Relaxed structures: Im-3m W(110) on Pca21 Bi2MoO6(100)

12 cells of W(110) on 1 of Bi2MoO6(100), with [1-1-1] along [001]; the film is strained by +4.6% and +0.0% in the plane and −1.6% along its normal. The learned potential PET-MAD placed the film on the substrate, for up to three pairs of terminations. DFT then relaxed up to 6 Å on each side of the interface, with the rest of the substrate held and the rest of the film rigid, and the same atoms of each slab alone.

The interface (Bi28Mo14O84W72), relaxed in r2SCAN+rVV10:
198
Lattice="5.4732 0 0 0 16.1837 0 0 0 44.8" pbc="T T F"
O 1.388 3.936 6.663
O 3.586 8.004 6.745
O 0.902 16.088 6.776
O 3.848 11.896 7.127
O 0.733 13.334 7.08
O 3.807 5.182 7.358
Bi 5.079 6.893 7.572
Bi 2.241 14.816 7.643
Mo 2.512 4.048 7.943
Mo 5.298 12.094 8.03
Bi 0.128 1.257 8.234
Bi 2.868 9.384 8.239
O 0.443 10.417 8.206
O 2.944 2.339 8.28
O 1.526 4.748 9.263
O 4.346 7.994 9.324
O 1.915 12.646 9.281
O 1.549 16.076 9.345
O 1.623 8.059 9.444
O 4.31 16.15 9.4
O 4.697 12.695 9.606
O 4.221 4.329 9.821
O 0.606 2.365 10.322
O 3.387 10.49 10.318
Bi 2.805 1.182 10.662
Bi 0.122 9.237 10.701
Mo 2.813 12.214 10.731
Mo 0.114 4.093 10.859
Bi 2.712 6.739 10.901
Bi 5.445 14.879 10.931
O 0.562 5.871 11.277
O 3.238 13.934 11.273
O 1.498 11.825 11.848
O 2.051 3.772 11.937
O 1.563 0.031 12.101
O 4.346 8.113 12.103
O 4.282 0.02 12.223
O 1.613 8.12 12.211
O 4.769 3.781 12.411
O 4.203 11.854 12.508
O 3.339 5.826 13.238
O 0.512 13.889 13.169
Bi 0.076 6.828 13.445
Bi 2.755 14.916 13.427
Mo 2.839 4.055 13.493
Bi 2.813 9.356 13.636
Mo 0.102 12.129 13.588
Bi 0.018 1.268 13.654
O 0.602 10.358 13.843
O 3.249 2.294 13.912
O 1.467 4.33 14.573
O 2.032 12.403 14.67
O 1.613 8.064 14.948
O 4.35 8.064 14.87
O 1.545 16.163 14.858
O 4.282 16.163 14.96
O 4.769 12.403 15.148
O 4.203 4.33 15.245
O 0.512 2.294 15.906
O 3.339 10.358 15.975
Bi 2.755 1.268 16.164
Bi 0.076 9.356 16.183
Mo 2.839 12.129 16.23
Mo 0.102 4.055 16.325
Bi 2.813 6.828 16.373
Bi 0.018 14.916 16.391
O 0.602 5.826 16.58
O 3.249 13.889 16.65
O 1.467 11.854 17.311
O 2.032 3.781 17.407
O 1.545 0.02 17.596
O 4.35 8.12 17.607
O 4.282 0.02 17.697
O 1.613 8.12 17.686
O 4.769 3.781 17.885
O 4.203 11.854 17.982
O 0.512 13.889 18.643
O 3.339 5.826 18.713
Bi 0.076 6.828 18.92
Bi 2.755 14.916 18.901
Mo 2.839 4.055 18.967
Bi 0.018 1.268 19.128
Bi 2.813 9.356 19.11
Mo 0.102 12.129 19.062
O 0.602 10.358 19.317
O 3.249 2.294 19.387
O 1.467 4.33 20.048
O 2.032 12.403 20.145
O 1.551 0.023 20.332
O 4.314 0.041 20.438
O 1.647 8.104 20.427
O 4.361 8.104 20.371
O 4.704 12.377 20.587
O 4.206 4.266 20.654
O 0.544 2.3 21.474
O 3.296 10.407 21.602
Bi 2.752 1.313 21.663
Mo 0.144 4.068 21.745
Bi 2.886 6.897 21.74
Bi 0.13 9.332 21.723
Mo 2.945 12.188 21.695
Bi 0.053 15.024 21.748
O 0.578 5.895 21.81
O 3.238 14.087 21.781
O 1.539 12.283 23.013
O 1.594 16.162 23.013
O 1.619 8.044 23.09
O 4.4 8.018 23.055
O 1.815 3.99 23.227
O 4.322 16.162 23.175
O 4.529 4.075 23.329
O 4.291 12.287 23.309
Bi 2.897 14.745 23.906
Bi 0.265 6.624 23.95
Mo 0.247 12.407 24.41
Mo 3.077 4.212 24.542
Bi 0.125 1.485 24.924
O 3.31 5.991 25.004
Bi 3.067 9.562 25.032
O 0.483 14.162 25.026
O 0.522 10.82 25.226
O 2.53 2.66 25.615
O 1.359 4.782 25.973
O 4.162 12.743 26.007
O 0.489 7.52 26.062
O 3.225 15.566 26.057
W 3.94 2.96 27.127
W 3.072 5.662 27.092
W 0.331 13.72 27.094
W 1.142 3.107 27.179
W 1.181 11.033 27.181
W 1.899 0.276 27.327
W 4.736 0.262 27.272
W 0.224 5.78 27.309
W 1.987 8.348 27.303
W 4.655 8.437 27.33
W 3.854 11.133 27.295
W 2.974 13.837 27.287
W 0.178 1.673 29.418
W 2.912 1.669 29.364
W 2.044 4.346 29.384
W 4.753 4.351 29.389
W 1.108 7.028 29.441
W 3.829 7.055 29.426
W 0.191 9.756 29.407
W 4.773 12.449 29.425
W 2.016 12.452 29.412
W 1.104 15.143 29.408
W 3.85 15.109 29.425
W 2.916 9.753 29.458
W 2.018 0.315 31.603
W 4.748 0.324 31.609
W 1.098 3.01 31.601
W 3.831 3.017 31.604
W 0.188 5.694 31.61
W 2.921 5.698 31.612
W 2.009 8.414 31.628
W 4.753 8.396 31.618
W 1.092 11.109 31.617
W 3.832 11.102 31.616
W 0.181 13.796 31.625
W 2.917 13.797 31.614
W 0.18 1.661 33.811
W 2.917 1.661 33.811
W 2.005 4.359 33.811
W 4.741 4.359 33.811
W 1.092 7.056 33.811
W 3.829 7.056 33.811
W 0.18 9.753 33.811
W 2.917 9.753 33.811
W 2.005 12.451 33.811
W 4.741 12.451 33.811
W 1.092 15.148 33.811
W 3.829 15.148 33.811
W 2.006 0.314 36.007
W 4.743 0.314 36.007
W 1.094 3.011 36.007
W 3.831 3.011 36.007
W 0.182 5.709 36.007
W 2.918 5.709 36.007
W 2.006 8.406 36.007
W 4.743 8.406 36.007
W 1.094 11.103 36.007
W 3.831 11.103 36.007
W 0.182 13.8 36.007
W 2.918 13.8 36.007
W 0.181 1.667 38.113
W 2.918 1.667 38.113
W 2.005 4.365 38.113
W 4.742 4.365 38.113
W 1.093 7.062 38.113
W 3.83 7.062 38.113
W 0.181 9.759 38.113
W 2.918 9.759 38.113
W 2.005 12.457 38.113
W 4.742 12.457 38.113
W 1.093 15.154 38.113
W 3.83 15.154 38.113

The strained slab of Im-3m W(110) alone (W72), relaxed in r2SCAN+rVV10:
72
Lattice="5.4732 0 0 0 16.1837 0 0 0 24" pbc="T T F"
W 2.104 0.251 6.599
W 4.841 0.251 6.599
W 1.192 2.948 6.599
W 3.929 2.948 6.599
W 0.28 5.645 6.599
W 3.016 5.645 6.599
W 2.104 8.342 6.599
W 4.841 8.342 6.599
W 1.192 11.04 6.599
W 3.929 11.04 6.599
W 0.28 13.737 6.599
W 3.016 13.737 6.599
W 0.28 1.599 8.704
W 3.017 1.599 8.704
W 2.104 4.297 8.704
W 4.841 4.297 8.704
W 1.192 6.994 8.704
W 3.929 6.994 8.704
W 0.28 9.691 8.704
W 3.017 9.691 8.704
W 2.104 12.389 8.704
W 4.841 12.389 8.704
W 1.192 15.086 8.704
W 3.929 15.086 8.704
W 2.103 0.249 10.903
W 4.839 0.249 10.903
W 1.19 2.946 10.903
W 3.927 2.946 10.903
W 0.278 5.644 10.903
W 3.015 5.644 10.903
W 2.103 8.341 10.903
W 4.839 8.341 10.903
W 1.19 11.038 10.903
W 3.927 11.038 10.903
W 0.278 13.735 10.903
W 3.015 13.735 10.903
W 0.278 1.598 13.098
W 3.014 1.598 13.098
W 2.102 4.295 13.098
W 4.839 4.295 13.098
W 1.19 6.993 13.098
W 3.926 6.993 13.098
W 0.278 9.69 13.098
W 3.014 9.69 13.098
W 2.102 12.387 13.098
W 4.839 12.387 13.098
W 1.19 15.085 13.098
W 3.926 15.085 13.098
W 2.104 0.251 15.295
W 4.84 0.251 15.295
W 1.192 2.948 15.295
W 3.928 2.948 15.295
W 0.28 5.645 15.295
W 3.016 5.645 15.295
W 2.104 8.343 15.295
W 4.84 8.343 15.295
W 1.192 11.04 15.295
W 3.928 11.04 15.295
W 0.28 13.737 15.295
W 3.016 13.737 15.295
W 0.279 1.604 17.401
W 3.015 1.604 17.401
W 2.103 4.301 17.401
W 4.84 4.301 17.401
W 1.191 6.999 17.401
W 3.927 6.999 17.401
W 0.279 9.696 17.401
W 3.015 9.696 17.401
W 2.103 12.393 17.401
W 4.84 12.393 17.401
W 1.191 15.091 17.401
W 3.927 15.091 17.401

The interface (Bi28Mo14O84W72), relaxed in r2SCAN+rVV10:
198
Lattice="5.4732 0 0 0 16.1837 0 0 0 44.8" pbc="T T F"
O 1.624 3.781 6.662
O 3.43 8.178 6.769
O 3.705 16.052 6.86
O 3.981 12.137 7.041
O 0.824 13.597 7.343
O 3.804 5.355 7.371
Bi 5.026 7.144 7.501
Bi 5.065 1.064 7.905
O 0.509 10.443 7.929
Mo 2.658 4.096 7.973
Mo 5.419 12.181 7.993
Bi 2.826 14.689 8.191
Bi 2.803 9.565 8.276
O 3.338 2.436 8.37
O 1.557 4.737 9.208
O 1.487 16.095 9.193
O 4.358 8.046 9.322
O 1.954 12.257 9.302
O 1.628 8.136 9.414
O 4.222 16.116 9.511
O 4.722 12.564 9.621
O 4.208 4.489 9.859
O 0.53 2.418 10.228
O 3.418 10.359 10.514
Bi 2.562 1.271 10.589
Bi 0.109 9.263 10.726
Mo 2.841 12.104 10.801
Mo 0.1 4.115 10.858
Bi 2.722 6.794 10.856
Bi 5.439 14.885 10.971
O 3.192 13.905 11.179
O 0.62 5.869 11.273
O 2.038 3.732 11.943
O 1.507 11.815 11.927
O 1.528 0.029 12.085
O 4.361 8.111 12.108
O 4.282 0.02 12.225
O 1.613 8.12 12.214
O 4.769 3.781 12.414
O 4.203 11.854 12.511
O 3.339 5.826 13.241
O 0.512 13.889 13.172
Bi 0.076 6.828 13.448
Bi 2.755 14.916 13.43
Mo 2.839 4.055 13.496
Bi 2.813 9.356 13.639
Mo 0.102 12.129 13.591
Bi 0.018 1.268 13.657
O 0.602 10.358 13.846
O 3.249 2.294 13.915
O 1.467 4.33 14.576
O 2.032 12.403 14.673
O 4.35 8.064 14.873
O 1.545 16.163 14.861
O 1.613 8.064 14.951
O 4.282 16.163 14.963
O 4.203 4.33 15.248
O 4.769 12.403 15.151
O 0.512 2.294 15.909
O 3.339 10.358 15.978
Bi 2.755 1.268 16.167
Bi 0.076 9.356 16.186
Mo 2.839 12.129 16.233
Mo 0.102 4.055 16.328
Bi 2.813 6.828 16.376
Bi 0.018 14.916 16.394
O 0.602 5.826 16.583
O 3.249 13.889 16.653
O 1.467 11.854 17.314
O 2.032 3.781 17.41
O 1.545 0.02 17.599
O 4.35 8.12 17.61
O 4.282 0.02 17.7
O 1.613 8.12 17.689
O 4.769 3.781 17.888
O 4.203 11.854 17.985
O 0.512 13.889 18.646
O 3.339 5.826 18.716
Bi 0.076 6.828 18.923
Bi 2.755 14.916 18.904
Mo 2.839 4.055 18.97
Bi 0.018 1.268 19.131
Bi 2.813 9.356 19.113
Mo 0.102 12.129 19.065
O 0.602 10.358 19.32
O 3.249 2.294 19.39
O 1.467 4.33 20.051
O 2.032 12.403 20.148
O 1.554 0.013 20.334
O 4.353 8.083 20.346
O 1.626 8.092 20.419
O 4.287 0.018 20.476
O 4.199 4.295 20.62
O 4.701 12.407 20.597
O 0.484 2.272 21.414
O 3.298 10.327 21.442
Bi 2.761 1.344 21.601
Mo 0.14 4.063 21.686
Bi 2.866 6.906 21.724
Bi 0.07 9.377 21.676
Mo 2.959 12.13 21.706
O 0.608 5.88 21.813
Bi 0.077 15.047 21.887
O 3.326 13.893 22.181
O 1.621 0.074 23.036
O 4.407 8.012 23.013
O 1.521 11.952 22.982
O 1.632 8.037 23.127
O 4.315 0.169 23.23
O 1.777 3.812 23.203
O 4.513 4.012 23.261
O 4.316 11.717 23.341
Bi 0.24 6.604 23.912
O 0.129 14.061 24.207
Mo 0.244 12.295 24.314
Bi 2.897 15.04 24.276
Bi 5.454 1.805 24.506
Mo 3.04 4.102 24.518
Bi 2.96 9.542 24.88
O 3.413 5.881 24.977
O 5.448 10.776 25.543
O 2.407 2.514 25.618
O 0.769 0.078 25.682
O 1.385 4.744 25.872
O 0.561 7.463 26.021
O 4.227 12.84 25.976
W 3.986 2.886 27.039
W 3.139 5.607 27.018
W 1.298 10.985 27.082
W 3.975 11.077 27.131
W 2.151 0.116 27.166
W 4.82 0.25 27.159
W 1.169 3.116 27.152
W 0.275 5.714 27.243
W 2.065 8.328 27.227
W 0.284 13.657 27.193
W 2.964 13.778 27.247
W 4.712 8.362 27.281
W 0.264 1.607 29.294
W 2.99 1.609 29.286
W 2.101 4.305 29.317
W 4.804 4.306 29.329
W 0.266 9.723 29.323
W 2.114 12.404 29.335
W 4.87 12.405 29.322
W 1.172 15.12 29.349
W 1.186 6.977 29.367
W 3.906 7.007 29.352
W 2.998 9.726 29.372
W 3.927 15.098 29.352
W 2.089 0.273 31.527
W 4.823 0.286 31.525
W 1.175 2.962 31.521
W 3.91 2.964 31.516
W 0.261 5.653 31.538
W 2.992 5.655 31.546
W 2.091 8.364 31.546
W 4.833 8.355 31.537
W 1.17 11.065 31.537
W 3.911 11.054 31.546
W 0.268 13.752 31.543
W 3.007 13.751 31.532
W 0.262 1.617 33.733
W 2.998 1.617 33.733
W 2.086 4.315 33.733
W 4.823 4.315 33.733
W 1.174 7.012 33.733
W 3.91 7.012 33.733
W 0.262 9.709 33.733
W 2.998 9.709 33.733
W 2.086 12.406 33.733
W 4.823 12.406 33.733
W 1.174 15.104 33.733
W 3.91 15.104 33.733
W 2.088 0.27 35.93
W 4.824 0.27 35.93
W 1.176 2.967 35.93
W 3.912 2.967 35.93
W 0.264 5.664 35.93
W 3 5.664 35.93
W 2.088 8.362 35.93
W 4.824 8.362 35.93
W 1.176 11.059 35.93
W 3.912 11.059 35.93
W 0.264 13.756 35.93
W 3 13.756 35.93
W 0.263 1.623 38.035
W 2.999 1.623 38.035
W 2.087 4.321 38.035
W 4.824 4.321 38.035
W 1.175 7.018 38.035
W 3.911 7.018 38.035
W 0.263 9.715 38.035
W 2.999 9.715 38.035
W 2.087 12.412 38.035
W 4.824 12.412 38.035
W 1.175 15.11 38.035
W 3.911 15.11 38.035

The interface (Bi28Mo14O84W72), relaxed in r2SCAN+rVV10:
198
Lattice="5.4732 0 0 0 16.1837 0 0 0 48" pbc="T T F"
O 0.641 2.631 7.395
O 3.973 4.407 7.441
Bi 2.608 1.427 8.331
Mo 5.419 3.985 8.294
O 0.845 5.534 8.487
Bi 2.945 6.802 8.525
O 1.353 0.148 9.4
O 2.049 3.17 9.54
O 4.317 8.051 9.602
O 3.936 0.397 9.667
O 1.659 8 9.678
O 4.774 3.413 9.884
O 4.006 11.87 10.049
O 0.697 13.583 10.192
O 3.322 5.587 10.259
Bi 2.605 14.966 10.663
Bi 0.158 6.933 10.879
Bi 5.423 1.206 11.017
Mo 2.899 3.902 10.999
Bi 2.876 9.364 11.001
Mo 5.433 12.153 10.985
O 0.657 10.473 11.143
O 3.328 2.275 11.631
O 1.552 4.372 12.006
O 2 12.529 12.156
O 1.579 16.036 12.227
O 4.366 8.083 12.311
O 1.621 8.087 12.37
O 4.278 16.048 12.372
O 4.264 4.445 12.609
O 4.766 12.605 12.586
O 0.501 2.339 13.324
O 3.389 10.415 13.307
Bi 2.804 1.132 13.616
Bi 0.058 9.381 13.629
Mo 2.824 12.169 13.647
Mo 0.102 4.055 13.775
Bi 2.813 6.828 13.822
Bi 0.018 14.916 13.841
O 0.602 5.826 14.03
O 3.249 13.889 14.099
O 1.467 11.854 14.76
O 2.032 3.781 14.857
O 1.545 0.02 15.045
O 4.282 0.02 15.146
O 1.613 8.12 15.135
O 4.35 8.12 15.056
O 4.769 3.781 15.335
O 4.203 11.854 15.431
O 0.512 13.889 16.093
O 3.339 5.826 16.162
Mo 2.839 4.055 16.417
Bi 0.076 6.828 16.369
Bi 2.755 14.916 16.351
Mo 0.102 12.129 16.512
Bi 0.018 1.268 16.578
Bi 2.813 9.356 16.56
O 3.249 2.294 16.836
O 0.602 10.358 16.767
O 1.467 4.33 17.497
O 2.032 12.403 17.594
O 4.35 8.064 17.794
O 1.545 16.163 17.782
O 1.613 8.064 17.872
O 4.282 16.163 17.884
O 4.769 12.403 18.072
O 4.203 4.33 18.169
O 0.512 2.294 18.83
O 3.339 10.358 18.899
Bi 2.755 1.268 19.088
Bi 0.076 9.356 19.106
Mo 0.102 4.055 19.249
Mo 2.839 12.129 19.154
Bi 2.813 6.828 19.297
Bi 0.018 14.916 19.315
O 0.602 5.826 19.504
O 3.249 13.889 19.574
O 1.467 11.854 20.235
O 2.032 3.781 20.331
O 1.545 0.02 20.52
O 4.35 8.12 20.531
O 4.282 0.02 20.621
O 1.613 8.12 20.61
O 4.769 3.781 20.809
O 4.203 11.854 20.906
O 3.339 5.826 21.636
O 0.512 13.889 21.567
Bi 0.032 6.832 21.839
Bi 2.705 14.805 21.799
Mo 2.888 4.009 21.892
Bi 2.798 9.39 21.994
Mo 0.078 12.161 22.021
Bi 5.466 1.131 22.091
O 3.272 2.264 22.288
O 0.675 10.435 22.336
O 1.418 4.227 22.976
O 4.35 8.12 23.279
O 1.961 12.683 23.25
O 1.506 15.97 23.324
O 1.643 8.136 23.357
O 4.244 15.976 23.386
O 4.191 4.339 23.549
O 4.671 12.464 23.491
O 0.359 2.223 24.424
Mo 0.196 4.022 24.498
O 3.323 10.39 24.531
Bi 2.756 0.963 24.709
Bi 2.898 7.033 24.737
Bi 0.122 9.442 24.658
Mo 2.655 12.059 24.804
Bi 5.452 14.756 24.843
O 0.573 5.81 24.97
O 1.222 11.759 25.747
O 3.55 13.281 25.7
O 1.834 3.767 25.9
O 4.381 8.134 26.015
O 1.464 15.986 26.036
O 4.226 16.086 26.033
O 1.624 8.178 26.085
O 4.559 3.866 26.195
Bi 0.267 6.873 26.993
Mo 3.057 4.043 27.146
Bi 0.139 0.98 27.311
O 3.052 5.847 27.565
O 2.731 2.4 28.113
O 1.324 4.404 28.608
W 3.014 5.529 29.635
W 3.954 2.57 29.74
W 1.129 2.671 29.697
W 0.186 5.482 29.826
W 2.068 8.176 29.784
W 4.799 8.159 29.833
W 1.139 10.788 29.779
W 3.885 10.785 29.795
W 0.236 13.421 29.793
W 2.98 13.438 29.801
W 2.044 16.049 29.793
W 4.789 16.061 29.812
W 0.23 1.316 31.915
W 2.961 1.316 31.883
W 2.069 4.012 31.874
W 4.789 4.043 31.871
W 1.16 6.74 31.901
W 3.865 6.76 31.943
W 0.231 9.439 31.923
W 2.964 9.438 31.922
W 2.058 12.113 31.922
W 4.796 12.114 31.924
W 1.153 14.802 31.92
W 3.877 14.784 31.94
W 1.14 2.683 34.092
W 3.875 2.68 34.097
W 0.232 5.373 34.098
W 2.967 5.375 34.1
W 2.049 8.083 34.128
W 4.792 8.075 34.12
W 1.145 10.776 34.128
W 3.882 10.773 34.128
W 0.234 13.468 34.132
W 2.968 13.466 34.126
W 2.059 16.168 34.115
W 4.795 16.168 34.111
W 0.23 1.331 36.313
W 2.966 1.331 36.313
W 2.054 4.028 36.313
W 4.791 4.028 36.313
W 1.142 6.725 36.313
W 3.879 6.725 36.313
W 0.23 9.423 36.313
W 2.966 9.423 36.313
W 2.054 12.12 36.313
W 4.791 12.12 36.313
W 1.142 14.817 36.313
W 3.879 14.817 36.313
W 1.144 2.681 38.51
W 3.88 2.681 38.51
W 0.232 5.378 38.51
W 2.968 5.378 38.51
W 2.056 8.075 38.51
W 4.793 8.075 38.51
W 1.144 10.772 38.51
W 3.88 10.772 38.51
W 0.232 13.47 38.51
W 2.968 13.47 38.51
W 2.056 16.167 38.51
W 4.793 16.167 38.51
W 0.231 1.337 40.615
W 2.967 1.337 40.615
W 2.055 4.034 40.615
W 4.792 4.034 40.615
W 1.143 6.731 40.615
W 3.879 6.731 40.615
W 0.231 9.428 40.615
W 2.967 9.428 40.615
W 2.055 12.126 40.615
W 4.792 12.126 40.615
W 1.143 14.823 40.615
W 3.879 14.823 40.615
